Relaxed structures from a DFT study of Tl at the Σ7 (321)[-111] symmetric tilt grain boundary in fcc Au

They can include metastable forms and reference structures, such as a clean host or a free molecule. Learned potentials proposed many of the starting structures, and made any amorphous part.

A periodic cell (Au131Tl), relaxed in r2SCAN with the first 18 atoms held:
132
Lattice="9.5251 -4.4549 0 2.3813 8.9099 0 0 0 24.8377" pbc="T T T"
Au 8.779 -3.311 0.603
Au 6.398 1.144 0.603
Au 4.017 5.599 0.603
Au 6.603 -1.615 1.002
Au 4.222 2.84 1.002
Au 11.365 2.84 1.002
Au 4.09 -0.271 1.448
Au 1.708 4.184 1.448
Au 8.852 4.184 1.448
Au 7.662 -0.271 23.39
Au 5.28 4.184 23.39
Au 2.899 8.639 23.39
Au 10.175 -1.615 23.836
Au 7.794 2.84 23.836
Au 5.412 7.295 23.836
Au 2.826 1.144 24.235
Au 9.97 1.144 24.235
Au 7.588 5.599 24.235
Au 1.787 1.401 2.002
Au 8.93 1.401 2.002
Au 6.547 5.857 2.001
Au 8.941 -1.384 2.647
Au 6.559 3.072 2.643
Au 4.178 7.525 2.644
Au 6.564 0.18 3.241
Au 4.181 4.635 3.243
Au 11.326 4.639 3.237
Au 6.563 -2.714 3.677
Au 4.181 1.739 3.675
Au 1.799 6.192 3.679
Au 4.195 -1.115 4.243
Au 1.815 3.341 4.247
Au 8.955 3.341 4.242
Au 1.825 0.498 4.813
Au 8.972 0.501 4.82
Au 6.587 4.956 4.816
Au 8.954 -2.365 5.399
Au 6.566 2.087 5.388
Au 4.186 6.54 5.396
Au 6.584 -0.784 5.93
Au 4.195 3.672 5.938
Au 11.344 3.674 5.921
Au 4.194 0.814 6.44
Au 8.968 5.274 6.442
Au 1.82 5.275 6.458
Au 1.828 2.396 6.986
Au 8.975 2.407 6.976
Au 6.585 6.853 6.982
Au 1.807 -0.471 7.571
Au 8.969 -0.464 7.583
Au 6.572 3.99 7.563
Au 8.973 -3.301 8.147
Au 6.581 1.146 8.12
Au 4.194 5.61 8.152
Au 6.611 -1.701 8.677
Au 4.219 2.735 8.69
Au 11.366 2.753 8.713
Au 4.221 -0.169 9.135
Au 8.986 4.319 9.134
Au 1.852 4.295 9.168
Au 1.845 1.409 9.734
Au 8.981 1.464 9.718
Au 6.603 5.876 9.733
Au 9.023 -1.314 10.429
Au 6.607 3.071 10.372
Au 4.222 7.545 10.408
Au 9.063 -4.1 10.949
Au 6.707 0.288 10.919
Au 4.328 4.734 10.918
Au 6.569 -2.762 11.339
Au 4.234 1.609 11.355
Tl 1.683 6.011 11.63
Au 4.376 -1.129 11.808
Au 2.068 3.234 11.843
Au 9.06 3.429 11.802
Au 7.843 -1.1 13.037
Au 5.531 3.333 13.004
Au 3.196 7.886 13.009
Au 7.737 1.666 13.422
Au 5.297 6.098 13.382
Au 0.522 1.692 13.453
Au 3.109 0.358 13.82
Au 7.81 4.768 13.884
Au 10.168 0.181 13.995
Au 5.345 -1.37 14.442
Au 10.123 3.069 14.433
Au 3.014 3.094 14.478
Au 7.728 -3.049 15.076
Au 5.387 1.424 15.067
Au 2.967 5.89 15.057
Au 0.584 -0.153 15.668
Au 7.736 -0.146 15.687
Au 5.367 4.326 15.652
Au 7.75 2.751 16.122
Au 5.357 7.211 16.079
Au 10.121 -1.744 16.174
Au 2.98 1.127 16.674
Au 10.126 1.15 16.718
Au 7.731 5.603 16.689
Au 5.344 -0.467 17.255
Au 2.974 3.988 17.262
Au 10.105 3.991 17.27
Au 7.739 -2.053 17.84
Au 5.367 2.408 17.819
Au 2.993 6.858 17.828
Au 0.603 0.808 18.386
Au 7.744 0.822 18.382
Au 5.365 5.278 18.366
Au 2.982 -0.789 18.887
Au 10.124 -0.785 18.91
Au 7.739 3.671 18.898
Au 5.352 -2.367 19.442
Au 2.977 2.083 19.434
Au 10.12 2.092 19.451
Au 5.376 0.505 20.004
Au 3 4.958 20.008
Au 10.138 4.962 20.019
Au 7.747 -1.108 20.587
Au 5.366 3.345 20.577
Au 2.99 7.798 20.584
Au 0.599 1.738 21.158
Au 7.739 1.74 21.157
Au 5.359 6.192 21.154
Au 2.986 0.18 21.593
Au 10.129 0.182 21.598
Au 7.744 4.636 21.597
Au 5.362 -1.377 22.192
Au 2.983 3.076 22.191
Au 10.127 3.077 22.196
Au 7.738 -3.048 22.836
Au 5.357 1.407 22.833
Au 2.978 5.86 22.832

A periodic cell (Au131Tl), relaxed in r2SCAN with the first 18 atoms held:
132
Lattice="9.5251 -4.4549 0 2.3813 8.9099 0 0 0 24.8377" pbc="T T T"
Au 8.779 -3.311 0.603
Au 6.398 1.144 0.603
Au 4.017 5.599 0.603
Au 6.603 -1.615 1.002
Au 4.222 2.84 1.002
Au 11.365 2.84 1.002
Au 4.09 -0.271 1.448
Au 1.708 4.184 1.448
Au 8.852 4.184 1.448
Au 7.662 -0.271 23.39
Au 5.28 4.184 23.39
Au 2.899 8.639 23.39
Au 10.175 -1.615 23.836
Au 7.794 2.84 23.836
Au 5.412 7.295 23.836
Au 2.826 1.144 24.235
Au 9.97 1.144 24.235
Au 7.588 5.599 24.235
Au 1.781 1.406 2.002
Au 8.928 1.405 2.004
Au 6.544 5.858 2
Au 8.935 -1.379 2.644
Au 6.553 3.077 2.643
Au 4.168 7.536 2.635
Au 6.555 0.187 3.24
Au 4.17 4.641 3.24
Au 11.312 4.638 3.245
Au 6.549 -2.713 3.675
Au 4.168 1.745 3.675
Au 1.787 6.201 3.683
Au 4.176 -1.111 4.234
Au 1.796 3.35 4.249
Au 8.941 3.345 4.251
Au 1.803 0.512 4.817
Au 8.952 0.51 4.819
Au 6.565 4.964 4.822
Au 8.927 -2.364 5.391
Au 6.547 2.098 5.389
Au 4.163 6.559 5.38
Au 6.546 -0.777 5.92
Au 4.165 3.682 5.929
Au 11.31 3.676 5.952
Au 4.173 0.826 6.437
Au 8.929 5.282 6.446
Au 1.796 5.295 6.46
Au 1.793 2.423 6.989
Au 8.938 2.412 6.999
Au 6.551 6.881 6.981
Au 8.917 -0.456 7.551
Au 1.778 -0.444 7.559
Au 6.519 3.993 7.568
Au 8.927 -3.306 8.145
Au 6.543 1.151 8.13
Au 4.164 5.616 8.141
Au 6.56 -1.683 8.677
Au 4.157 2.756 8.706
Au 11.312 2.763 8.759
Au 8.93 4.325 9.134
Au 4.195 -0.109 9.16
Au 1.778 4.353 9.157
Au 8.896 1.425 9.741
Au 1.779 1.493 9.734
Au 6.563 5.892 9.702
Au 4.176 7.673 10.331
Au 8.909 -1.359 10.355
Au 6.505 3.07 10.351
Au 8.995 -4.141 10.998
Au 6.616 0.303 11.001
Tl 4.223 4.929 11.203
Au 6.499 -2.756 11.363
Au 4.092 1.638 11.453
Au 11.087 1.687 11.486
Au 4.287 -1.142 11.801
Au 1.867 3.354 11.795
Au 8.953 3.413 11.776
Au 7.97 -1.168 12.998
Au 5.627 3.296 13.036
Au 3.22 7.729 12.971
Au 0.601 1.576 13.424
Au 7.765 1.585 13.419
Au 5.447 6.131 13.614
Au 3.101 0.256 13.901
Au 10.241 0.251 13.929
Au 7.886 4.736 13.936
Au 5.454 -1.373 14.415
Au 3.036 3.044 14.379
Au 10.185 3.056 14.351
Au 7.8 -3.073 15.076
Au 5.399 1.384 15.083
Au 3.018 5.841 15.083
Au 0.628 -0.203 15.652
Au 7.782 -0.183 15.662
Au 5.378 4.247 15.703
Au 10.173 -1.743 16.105
Au 7.794 2.717 16.104
Au 5.399 7.198 16.215
Au 3.001 1.132 16.689
Au 10.148 1.126 16.687
Au 7.767 5.579 16.697
Au 10.135 3.959 17.241
Au 5.386 -0.487 17.265
Au 2.982 3.965 17.259
Au 7.776 -2.075 17.826
Au 5.39 2.376 17.843
Au 2.997 6.838 17.844
Au 0.62 0.8 18.361
Au 7.768 0.8 18.369
Au 5.38 5.251 18.393
Au 2.998 -0.791 18.926
Au 10.139 -0.804 18.893
Au 7.763 3.652 18.891
Au 5.373 -2.382 19.443
Au 2.984 2.078 19.444
Au 10.129 2.074 19.439
Au 5.393 0.494 20.015
Au 3.005 4.948 20.016
Au 10.155 4.945 20.001
Au 7.76 -1.121 20.579
Au 5.379 3.335 20.586
Au 2.995 7.793 20.587
Au 0.603 1.73 21.154
Au 7.75 1.732 21.155
Au 5.367 6.184 21.165
Au 2.993 0.18 21.603
Au 10.132 0.174 21.594
Au 7.758 4.63 21.594
Au 5.369 -1.383 22.194
Au 2.986 3.074 22.194
Au 10.13 3.074 22.192
Au 7.742 -3.049 22.83
Au 5.362 1.406 22.834
Au 2.975 5.86 22.838

A periodic cell (Au131Tl), relaxed in r2SCAN with the first 18 atoms held:
132
Lattice="9.5251 -4.4549 0 2.3813 8.9099 0 0 0 24.8377" pbc="T T T"
Au 8.779 -3.311 0.603
Au 6.398 1.144 0.603
Au 4.017 5.599 0.603
Au 6.603 -1.615 1.002
Au 4.222 2.84 1.002
Au 11.365 2.84 1.002
Au 4.09 -0.271 1.448
Au 1.708 4.184 1.448
Au 8.852 4.184 1.448
Au 7.662 -0.271 23.39
Au 5.28 4.184 23.39
Au 2.899 8.639 23.39
Au 10.175 -1.615 23.836
Au 7.794 2.84 23.836
Au 5.412 7.295 23.836
Au 2.826 1.144 24.235
Au 9.97 1.144 24.235
Au 7.588 5.599 24.235
Au 1.791 1.403 2.005
Au 8.929 1.402 1.994
Au 6.55 5.855 2.001
Au 8.947 -1.387 2.644
Au 6.563 3.068 2.648
Au 4.185 7.524 2.646
Au 6.572 0.178 3.241
Au 4.193 4.629 3.245
Au 11.342 4.635 3.24
Au 6.574 -2.719 3.674
Au 4.191 1.734 3.682
Au 1.813 6.185 3.667
Au 4.206 -1.118 4.242
Au 8.971 3.338 4.235
Au 1.828 3.336 4.254
Au 1.847 0.498 4.826
Au 8.99 0.505 4.803
Au 6.604 4.948 4.817
Au 8.974 -2.374 5.389
Au 6.586 2.076 5.399
Au 4.202 6.533 5.388
Au 6.606 -0.792 5.929
Au 11.373 3.65 5.919
Au 4.221 3.656 5.943
Au 8.988 5.263 6.436
Au 4.224 0.81 6.462
Au 1.847 5.258 6.452
Au 1.852 2.392 7.009
Au 9.001 2.403 6.97
Au 6.611 6.852 6.967
Au 1.849 -0.483 7.585
Au 8.988 -0.473 7.56
Au 6.611 3.973 7.576
Au 9.004 -3.325 8.114
Au 6.624 1.132 8.145
Au 4.261 5.599 8.128
Au 6.638 -1.732 8.694
Au 4.275 2.724 8.714
Au 11.425 2.711 8.687
Au 9.021 4.306 9.141
Au 4.273 -0.186 9.158
Au 1.913 4.285 9.161
Au 9.032 1.454 9.696
Au 6.64 5.895 9.727
Au 1.901 1.389 9.755
Au 6.661 3.135 10.431
Au 4.305 7.55 10.475
Tl 9.071 -1.341 10.604
Au 9.078 -4.239 10.852
Au 6.717 0.372 10.936
Au 4.366 4.769 10.906
Au 6.534 -2.931 11.423
Au 4.224 1.604 11.383
Au 1.858 6.059 11.396
Au 4.485 -1.126 11.847
Au 9.201 3.26 11.831
Au 2.167 3.332 11.884
Au 5.474 3.365 13.028
Au 3.068 7.878 13.033
Au 7.684 -1.104 13.101
Au 0.516 1.745 13.434
Au 7.672 1.679 13.431
Au 5.265 6.154 13.366
Au 3.036 0.331 13.799
Au 10.153 0.261 13.829
Au 7.808 4.739 13.837
Au 5.264 -1.4 14.518
Au 10.107 3.049 14.468
Au 2.971 3.078 14.519
Au 2.943 5.874 15.028
Au 7.714 -3.06 15.074
Au 5.333 1.414 15.06
Au 5.348 4.346 15.65
Au 0.577 -0.117 15.667
Au 7.715 -0.118 15.702
Au 10.09 -1.693 16.139
Au 7.718 2.764 16.115
Au 5.303 7.211 16.105
Au 2.958 1.137 16.689
Au 10.111 1.143 16.688
Au 7.72 5.596 16.694
Au 5.323 -0.461 17.272
Au 2.958 3.999 17.265
Au 10.095 3.987 17.267
Au 7.728 -2.048 17.831
Au 5.355 2.413 17.816
Au 2.97 6.86 17.816
Au 0.588 0.822 18.378
Au 7.736 0.83 18.387
Au 5.352 5.278 18.37
Au 2.963 -0.785 18.894
Au 10.112 -0.782 18.901
Au 7.729 3.674 18.898
Au 5.343 -2.363 19.446
Au 2.967 2.09 19.439
Au 10.112 2.091 19.444
Au 5.367 0.511 20.008
Au 2.989 4.961 20.007
Au 10.13 4.963 20.012
Au 7.741 -1.107 20.582
Au 5.36 3.348 20.578
Au 2.978 7.801 20.579
Au 0.591 1.74 21.156
Au 7.735 1.741 21.159
Au 5.352 6.194 21.155
Au 2.978 0.182 21.595
Au 10.124 0.182 21.597
Au 7.74 4.638 21.597
Au 5.359 -1.374 22.195
Au 2.981 3.079 22.194
Au 10.124 3.08 22.195
Au 7.737 -3.046 22.834
Au 5.356 1.408 22.835
Au 2.975 5.862 22.831

A periodic cell (Au131Tl), relaxed in r2SCAN with the first 18 atoms held:
132
Lattice="9.5251 -4.4549 0 2.3813 8.9099 0 0 0 24.8377" pbc="T T T"
Au 8.779 -3.311 0.603
Au 6.398 1.144 0.603
Au 4.017 5.599 0.603
Au 6.603 -1.615 1.002
Au 4.222 2.84 1.002
Au 11.365 2.84 1.002
Au 4.09 -0.271 1.448
Au 1.708 4.184 1.448
Au 8.852 4.184 1.448
Au 7.662 -0.271 23.39
Au 5.28 4.184 23.39
Au 2.899 8.639 23.39
Au 10.175 -1.615 23.836
Au 7.794 2.84 23.836
Au 5.412 7.295 23.836
Au 2.826 1.144 24.235
Au 9.97 1.144 24.235
Au 7.588 5.599 24.235
Au 1.786 1.402 2
Au 8.924 1.402 2
Au 6.546 5.856 1.999
Au 8.937 -1.381 2.64
Au 6.558 3.071 2.647
Au 4.177 7.527 2.643
Au 6.556 0.182 3.242
Au 4.183 4.633 3.243
Au 11.323 4.637 3.238
Au 6.556 -2.716 3.676
Au 4.178 1.742 3.681
Au 1.795 6.196 3.662
Au 4.19 -1.113 4.242
Au 1.809 3.343 4.24
Au 8.952 3.343 4.247
Au 1.823 0.506 4.813
Au 8.96 0.506 4.81
Au 6.586 4.955 4.821
Au 8.941 -2.365 5.385
Au 6.564 2.089 5.401
Au 4.186 6.539 5.385
Au 6.566 -0.784 5.931
Au 4.197 3.676 5.946
Au 11.336 3.677 5.921
Au 1.819 5.284 6.417
Au 4.199 0.828 6.451
Au 8.957 5.27 6.454
Au 1.823 2.408 6.974
Au 8.963 2.401 6.991
Au 6.577 6.857 6.978
Au 8.938 -0.46 7.546
Au 1.813 -0.468 7.551
Au 6.573 3.981 7.583
Au 8.962 -3.31 8.132
Au 6.574 1.153 8.154
Au 4.207 5.613 8.152
Au 6.586 -1.713 8.681
Au 4.22 2.77 8.725
Au 11.366 2.765 8.665
Au 4.211 -0.156 9.138
Au 1.811 4.319 9.105
Au 8.988 4.29 9.162
Au 1.833 1.447 9.718
Au 8.978 1.426 9.748
Au 6.648 5.879 9.716
Au 8.953 -1.369 10.342
Au 6.627 3.087 10.446
Au 4.242 7.603 10.396
Au 6.696 0.28 10.935
Au 9.09 -4.113 10.975
Au 4.393 4.837 10.951
Au 1.845 6.147 11.299
Au 6.563 -2.828 11.402
Au 4.2 1.596 11.36
Au 4.386 -1.146 11.806
Au 9.194 3.33 11.821
Tl 2.039 3.387 11.888
Au 7.939 -1.116 12.996
Au 5.453 3.323 13.033
Au 3.142 7.772 13.029
Au 7.69 1.662 13.373
Au 5.335 6.1 13.435
Au 0.545 1.61 13.474
Au 3.082 0.275 13.847
Au 7.82 4.71 13.834
Au 10.17 0.303 13.963
Au 5.382 -1.415 14.419
Au 10.141 3.076 14.449
Au 2.99 3.026 14.58
Au 7.726 -3.052 15.063
Au 5.379 1.374 15.053
Au 2.988 5.842 15.081
Au 7.743 -0.159 15.649
Au 0.609 -0.181 15.686
Au 5.377 4.288 15.673
Au 7.754 2.721 16.094
Au 5.376 7.174 16.116
Au 10.111 -1.737 16.161
Au 2.987 1.092 16.713
Au 10.128 1.134 16.726
Au 7.744 5.568 16.675
Au 5.362 -0.497 17.247
Au 2.973 3.978 17.303
Au 10.115 3.975 17.259
Au 7.749 -2.067 17.826
Au 5.378 2.379 17.82
Au 2.998 6.845 17.843
Au 0.606 0.802 18.39
Au 7.75 0.803 18.367
Au 5.378 5.252 18.378
Au 2.992 -0.809 18.903
Au 10.124 -0.801 18.918
Au 7.749 3.65 18.889
Au 5.365 -2.385 19.437
Au 2.984 2.072 19.449
Au 10.122 2.082 19.453
Au 5.386 0.49 20.003
Au 3.004 4.954 20.023
Au 10.143 4.95 20.01
Au 7.75 -1.118 20.581
Au 5.375 3.331 20.579
Au 2.994 7.794 20.591
Au 0.599 1.731 21.164
Au 7.744 1.73 21.155
Au 5.367 6.184 21.159
Au 2.992 0.175 21.597
Au 10.13 0.177 21.601
Au 7.749 4.628 21.595
Au 5.367 -1.383 22.192
Au 2.986 3.073 22.196
Au 10.127 3.076 22.197
Au 7.738 -3.048 22.835
Au 5.36 1.405 22.832
Au 2.978 5.86 22.836

A periodic cell (Au131Tl), relaxed in r2SCAN with the first 18 atoms held:
132
Lattice="9.5251 -4.4549 0 2.3813 8.9099 0 0 0 24.8377" pbc="T T T"
Au 8.779 -3.311 0.603
Au 6.398 1.144 0.603
Au 4.017 5.599 0.603
Au 6.603 -1.615 1.002
Au 4.222 2.84 1.002
Au 11.365 2.84 1.002
Au 4.09 -0.271 1.448
Au 1.708 4.184 1.448
Au 8.852 4.184 1.448
Au 7.662 -0.271 23.39
Au 5.28 4.184 23.39
Au 2.899 8.639 23.39
Au 10.175 -1.615 23.836
Au 7.794 2.84 23.836
Au 5.412 7.295 23.836
Au 2.826 1.144 24.235
Au 9.97 1.144 24.235
Au 7.588 5.599 24.235
Au 1.787 1.399 2.001
Au 8.931 1.4 2.003
Au 6.551 5.855 2.004
Au 8.942 -1.386 2.645
Au 6.561 3.068 2.648
Au 4.181 7.52 2.647
Au 6.568 0.177 3.244
Au 4.189 4.629 3.246
Au 11.328 4.623 3.235
Au 6.566 -2.723 3.679
Au 4.185 1.733 3.677
Au 1.806 6.186 3.683
Au 4.199 -1.124 4.245
Au 1.82 3.338 4.247
Au 8.963 3.335 4.244
Au 1.825 0.495 4.81
Au 8.977 0.498 4.821
Au 6.596 4.946 4.829
Au 8.959 -2.389 5.377
Au 6.585 2.08 5.395
Au 4.196 6.529 5.395
Au 6.586 -0.803 5.931
Au 4.212 3.659 5.944
Au 11.348 3.654 5.934
Au 4.203 0.806 6.434
Au 1.827 5.261 6.463
Au 8.975 5.256 6.457
Au 1.84 2.388 6.989
Au 8.986 2.386 7.019
Au 6.605 6.842 6.996
Au 1.837 -0.476 7.557
Au 8.972 -0.498 7.56
Au 6.598 3.969 7.593
Au 8.975 -3.322 8.128
Au 6.581 1.135 8.121
Au 4.228 5.587 8.139
Au 6.606 -1.693 8.707
Au 4.243 2.715 8.708
Au 11.394 2.739 8.696
Au 4.211 -0.163 9.155
Au 1.883 4.275 9.152
Au 8.988 4.327 9.169
Au 1.83 1.407 9.74
Au 6.598 5.874 9.754
Tl 8.974 1.342 9.927
Au 8.968 -1.486 10.436
Au 6.572 3.113 10.436
Au 4.229 7.537 10.398
Au 9.067 -4.217 10.929
Au 6.571 0.285 10.978
Au 4.294 4.758 10.952
Au 6.521 -2.782 11.407
Au 4.121 1.64 11.403
Au 1.86 6.122 11.45
Au 4.305 -1.131 11.832
Au 1.979 3.353 11.805
Au 9.161 3.416 11.866
Au 7.878 -1.071 13.024
Au 5.487 3.335 13.03
Au 3.17 7.862 13.049
Au 0.539 1.701 13.418
Au 7.705 1.7 13.424
Au 5.286 6.094 13.431
Au 10.205 0.325 13.849
Au 3.08 0.352 13.862
Au 7.796 4.765 13.881
Au 5.357 -1.364 14.434
Au 2.973 3.113 14.443
Au 10.139 3.096 14.464
Au 7.73 -3.025 15.058
Au 5.372 1.425 15.079
Au 2.97 5.895 15.076
Au 0.598 -0.108 15.676
Au 7.743 -0.125 15.664
Au 5.354 4.321 15.674
Au 10.121 -1.682 16.111
Au 7.745 2.767 16.125
Au 5.362 7.227 16.1
Au 2.977 1.162 16.683
Au 10.119 1.158 16.689
Au 7.735 5.615 16.687
Au 5.348 -0.456 17.256
Au 2.966 4.002 17.261
Au 10.111 4.004 17.263
Au 7.749 -2.039 17.821
Au 5.367 2.416 17.831
Au 2.989 6.875 17.826
Au 0.602 0.835 18.377
Au 7.746 0.831 18.373
Au 5.364 5.29 18.371
Au 2.98 -0.773 18.889
Au 10.122 -0.774 18.893
Au 7.742 3.681 18.898
Au 5.357 -2.358 19.438
Au 2.974 2.096 19.44
Au 10.12 2.097 19.441
Au 5.378 0.511 20.007
Au 2.997 4.968 20.007
Au 10.14 4.968 20.008
Au 7.75 -1.103 20.578
Au 5.368 3.353 20.58
Au 2.988 7.807 20.58
Au 0.596 1.744 21.155
Au 7.741 1.743 21.155
Au 5.361 6.2 21.152
Au 2.985 0.185 21.594
Au 10.129 0.185 21.595
Au 7.747 4.64 21.596
Au 5.365 -1.376 22.192
Au 2.983 3.079 22.192
Au 10.127 3.079 22.194
Au 7.74 -3.046 22.831
Au 5.358 1.408 22.832
Au 2.978 5.863 22.831

A periodic cell (Au131Tl), relaxed in r2SCAN with the first 18 atoms held:
132
Lattice="9.5251 -4.4549 0 2.3813 8.9099 0 0 0 24.8377" pbc="T T T"
Au 8.779 -3.311 0.603
Au 6.398 1.144 0.603
Au 4.017 5.599 0.603
Au 6.603 -1.615 1.002
Au 4.222 2.84 1.002
Au 11.365 2.84 1.002
Au 4.09 -0.271 1.448
Au 1.708 4.184 1.448
Au 8.852 4.184 1.448
Au 7.662 -0.271 23.39
Au 5.28 4.184 23.39
Au 2.899 8.639 23.39
Au 10.175 -1.615 23.836
Au 7.794 2.84 23.836
Au 5.412 7.295 23.836
Au 2.826 1.144 24.235
Au 9.97 1.144 24.235
Au 7.588 5.599 24.235
Au 1.786 1.396 1.993
Au 8.934 1.401 2.003
Au 6.552 5.857 2.005
Au 8.942 -1.385 2.649
Au 6.563 3.069 2.646
Au 4.183 7.521 2.65
Au 6.571 0.173 3.243
Au 4.192 4.633 3.244
Au 11.338 4.643 3.234
Au 6.57 -2.72 3.684
Au 4.183 1.728 3.668
Au 1.809 6.19 3.674
Au 1.824 3.325 4.232
Au 8.968 3.341 4.241
Au 4.202 -1.123 4.253
Au 1.841 0.498 4.819
Au 8.981 0.5 4.817
Au 6.6 4.95 4.826
Au 8.969 -2.367 5.405
Au 6.567 2.078 5.38
Au 4.196 6.532 5.404
Au 6.597 -0.793 5.94
Au 4.209 3.647 5.93
Au 11.36 3.673 5.924
Au 1.835 5.251 6.439
Au 4.228 0.806 6.455
Au 8.99 5.271 6.459
Au 1.845 2.392 6.992
Au 8.97 2.41 6.971
Au 6.614 6.839 7.002
Au 1.857 -0.476 7.564
Au 8.972 -0.425 7.576
Au 6.585 3.968 7.572
Au 6.59 1.147 8.147
Au 4.235 5.564 8.132
Au 8.977 -3.247 8.166
Au 6.608 -1.7 8.713
Au 4.239 2.721 8.718
Tl 11.425 2.774 8.863
Au 4.232 -0.178 9.176
Au 1.84 4.244 9.173
Au 8.933 4.325 9.157
Au 1.867 1.368 9.736
Au 8.955 1.447 9.767
Au 6.56 5.888 9.774
Au 8.982 -1.296 10.424
Au 6.614 3.119 10.448
Au 4.3 7.558 10.594
Au 4.254 4.732 10.926
Au 9.105 -4.014 11.034
Au 6.677 0.327 10.951
Au 6.552 -2.82 11.37
Au 4.188 1.622 11.406
Au 1.73 5.962 11.529
Au 1.993 3.237 11.834
Au 9.208 3.367 11.829
Au 4.459 -1.114 11.872
Au 7.84 -1.109 13.033
Au 5.482 3.375 13.026
Au 3.01 7.809 13.063
Au 7.684 1.682 13.379
Au 5.255 6.149 13.378
Au 0.524 1.679 13.503
Au 3.02 0.276 13.844
Au 7.795 4.775 13.821
Au 10.169 0.246 13.892
Au 5.337 -1.386 14.492
Au 2.977 3.055 14.462
Au 10.069 3.054 14.478
Au 5.339 1.408 15.04
Au 7.702 -3.049 15.079
Au 2.95 5.848 15.066
Au 0.562 -0.153 15.698
Au 7.726 -0.126 15.66
Au 5.343 4.332 15.651
Au 7.706 2.752 16.098
Au 5.329 7.203 16.105
Au 10.1 -1.707 16.155
Au 2.961 1.13 16.683
Au 10.102 1.143 16.701
Au 7.714 5.589 16.689
Au 5.333 -0.466 17.259
Au 2.957 3.98 17.263
Au 10.082 3.985 17.274
Au 7.727 -2.05 17.829
Au 5.353 2.401 17.807
Au 2.969 6.849 17.831
Au 0.587 0.816 18.387
Au 7.731 0.819 18.371
Au 5.35 5.271 18.369
Au 2.966 -0.791 18.892
Au 10.111 -0.785 18.906
Au 7.722 3.666 18.893
Au 5.343 -2.369 19.441
Au 2.967 2.082 19.438
Au 10.104 2.087 19.448
Au 5.367 0.503 20.002
Au 2.988 4.956 20.011
Au 10.127 4.96 20.014
Au 7.74 -1.11 20.582
Au 5.359 3.342 20.574
Au 2.979 7.797 20.583
Au 0.592 1.738 21.159
Au 7.731 1.737 21.155
Au 5.354 6.192 21.154
Au 2.981 0.179 21.594
Au 10.123 0.181 21.599
Au 7.737 4.633 21.596
Au 5.361 -1.376 22.193
Au 2.981 3.075 22.192
Au 10.122 3.078 22.195
Au 7.735 -3.048 22.834
Au 5.356 1.408 22.832
Au 2.976 5.86 22.833

A periodic cell (Au131Tl), relaxed in r2SCAN with the first 18 atoms held:
132
Lattice="9.5251 -4.4549 0 2.3813 8.9099 0 0 0 24.8377" pbc="T T T"
Au 8.779 -3.311 0.603
Au 6.398 1.144 0.603
Au 4.017 5.599 0.603
Au 6.603 -1.615 1.002
Au 4.222 2.84 1.002
Au 11.365 2.84 1.002
Au 4.09 -0.271 1.448
Au 1.708 4.184 1.448
Au 8.852 4.184 1.448
Au 7.662 -0.271 23.39
Au 5.28 4.184 23.39
Au 2.899 8.639 23.39
Au 10.175 -1.615 23.836
Au 7.794 2.84 23.836
Au 5.412 7.295 23.836
Au 2.826 1.144 24.235
Au 9.97 1.144 24.235
Au 7.588 5.599 24.235
Au 1.786 1.404 2
Au 8.928 1.403 2.003
Au 6.55 5.855 2.003
Au 8.941 -1.384 2.645
Au 4.179 7.525 2.636
Au 6.562 3.069 2.651
Au 6.564 0.179 3.242
Au 4.189 4.634 3.247
Au 11.326 4.634 3.245
Au 6.564 -2.722 3.677
Au 4.185 1.739 3.678
Au 1.804 6.197 3.661
Au 4.192 -1.12 4.238
Au 1.817 3.338 4.241
Au 8.961 3.338 4.258
Au 1.829 0.492 4.807
Au 8.973 0.503 4.817
Au 6.594 4.951 4.827
Au 8.953 -2.37 5.394
Au 6.578 2.082 5.403
Au 4.198 6.544 5.391
Au 6.571 -0.794 5.921
Au 4.201 3.667 5.945
Au 11.347 3.677 5.948
Au 4.206 0.807 6.446
Au 1.827 5.289 6.42
Au 8.972 5.269 6.461
Au 1.833 2.379 6.979
Au 8.986 2.402 7.014
Au 6.605 6.855 6.988
Au 1.807 -0.467 7.572
Au 8.929 -0.461 7.562
Au 6.583 3.977 7.58
Au 6.592 1.129 8.141
Au 4.233 5.619 8.136
Au 8.966 -3.265 8.161
Au 6.581 -1.71 8.719
Au 4.248 2.712 8.703
Au 11.344 2.816 8.746
Au 4.202 -0.163 9.155
Tl 1.838 4.324 9.194
Au 8.958 4.323 9.17
Au 1.817 1.37 9.788
Au 8.924 1.441 9.783
Au 6.581 5.879 9.755
Au 8.925 -1.379 10.445
Au 6.569 3.103 10.427
Au 4.183 7.512 10.406
Au 9.028 -4.149 10.985
Au 6.641 0.305 10.963
Au 4.316 4.789 11.027
Au 6.494 -2.8 11.427
Au 4.157 1.646 11.385
Au 1.725 6.113 11.501
Au 4.324 -1.106 11.818
Au 9.091 3.369 11.819
Au 2.009 3.328 11.865
Au 7.874 -1.1 13.036
Au 3.187 7.816 13.026
Au 5.502 3.32 13.05
Au 0.528 1.658 13.416
Au 7.703 1.66 13.422
Au 5.335 6.102 13.449
Au 3.078 0.334 13.863
Au 10.199 0.289 13.878
Au 7.82 4.74 13.884
Au 5.36 -1.379 14.434
Au 10.147 3.079 14.421
Au 2.989 3.089 14.481
Au 7.737 -3.048 15.067
Au 5.374 1.404 15.088
Au 2.98 5.875 15.071
Au 0.601 -0.141 15.664
Au 7.745 -0.145 15.673
Au 5.369 4.311 15.686
Au 10.124 -1.708 16.111
Au 7.758 2.749 16.115
Au 5.367 7.21 16.116
Au 2.978 1.14 16.692
Au 10.126 1.144 16.685
Au 7.744 5.599 16.69
Au 5.353 -0.473 17.263
Au 2.97 3.991 17.269
Au 10.117 3.984 17.255
Au 7.755 -2.055 17.826
Au 5.374 2.402 17.834
Au 2.993 6.861 17.826
Au 0.605 0.82 18.372
Au 7.751 0.819 18.374
Au 5.37 5.276 18.381
Au 2.982 -0.786 18.897
Au 10.125 -0.786 18.893
Au 7.748 3.668 18.895
Au 5.361 -2.369 19.442
Au 2.976 2.087 19.442
Au 10.124 2.086 19.437
Au 5.38 0.503 20.01
Au 2.999 4.96 20.01
Au 10.144 4.957 20.006
Au 7.752 -1.11 20.58
Au 5.372 3.345 20.584
Au 2.99 7.8 20.581
Au 0.598 1.738 21.154
Au 7.744 1.737 21.155
Au 5.362 6.193 21.158
Au 2.986 0.181 21.596
Au 10.13 0.181 21.594
Au 7.751 4.635 21.596
Au 5.365 -1.378 22.194
Au 2.983 3.076 22.192
Au 10.129 3.076 22.192
Au 7.74 -3.047 22.832
Au 5.358 1.406 22.834
Au 2.977 5.861 22.833
